Relaxed crystal structures

Rb2ZnGeTe4 (I-42m), relaxed in HSE06:
{"group": "I-42m", "cell": {"a": 8.913, "c": 7.105}, "sites": [["Rb", "4c", 0, 0.5, 0], ["Zn", "2a", 0, 0, 0], ["Ge", "2b", 0, 0, 0.5], ["Te", "8i", 0.1569, 0.1569, 0.2619]]}

Rb2ZnGeTe4 (C2/c), relaxed in HSE06:
{"group": "C2/c", "cell": {"a": 12.151, "b": 11.906, "c": 17.338, "beta": 101.09}, "sites": [["Rb", "8f", 0.4685, 0.1773, 0.1037], ["Rb", "8f", 0.217, 0.0534, 0.6127], ["Zn", "8f", 0.3988, 0.1859, 0.8253], ["Ge", "8f", 0.1435, 0.0639, 0.3412], ["Te", "4e", 0, 0.9331, 0.25], ["Te", "4e", 0, 0.4551, 0.25], ["Te", "8f", 0.2334, 0.4102, 0.0784], ["Te", "8f", 0.2566, 0.1857, 0.263], ["Te", "8f", 0.4669, 0.3239, 0.5716]]}
